Relaxed structures: K4InBr5

In K4InBr5, a fraction x of the Br atoms was replaced by I. Every composition used one cell of 10 atoms with 5 of these sites, and the atoms and the lattice relaxed.

K4InIBr4 (I4/m), relaxed in PBEsol:
{"group": "I4/m", "cell": {"a": 10.486, "c": 6.63}, "sites": [["Br", "8h", 0.103, 0.6993, 0], ["I", "2b", 0, 0, 0.5], ["In", "2a", 0, 0, 0], ["K", "8h", 0.1064, 0.6899, 0.5]]}

K4InI3Br2 (C2/m), relaxed in PBEsol:
{"group": "C2/m", "cell": {"a": 15.185, "b": 6.809, "c": 10.755, "beta": 134.85}, "sites": [["Br", "4i", 0.2033, 0.5, 0.6035], ["I", "2b", 0, 0.5, 0], ["I", "4i", 0.1031, 0, 0.8016], ["In", "2a", 0, 0, 0], ["K", "4i", 0.0941, 0.5, 0.7791], ["K", "4i", 0.2042, 0, 0.5921]]}

K4InI4Br (Cm), relaxed in PBEsol:
{"group": "Cm", "cell": {"a": 15.405, "b": 6.885, "c": 10.885, "beta": 134.95}, "sites": [["Br", "2a", 0.1988, 0.5, 0.7986], ["I", "2a", 0.0018, 0.5, 0.007], ["I", "2a", 0.1025, 0, 0.3983], ["I", "2a", 0.2914, 0, 0.1944], ["I", "2a", 0.4009, 0.5, 0.5981], ["In", "2a", 0.4915, 0.5, 0.9938], ["K", "2a", 0.1043, 0.5, 0.417], ["K", "2a", 0.2011, 0, 0.8004], ["K", "2a", 0.296, 0.5, 0.1825], ["K", "2a", 0.4115, 0, 0.6098]]}

K4InI5 (I4/m), relaxed in PBEsol:
{"group": "I4/m", "cell": {"a": 11.034, "c": 6.958}, "sites": [["I", "2b", 0, 0, 0.5], ["I", "8h", 0.0983, 0.7029, 0], ["In", "2a", 0, 0, 0], ["K", "8h", 0.0998, 0.7008, 0.5]]}
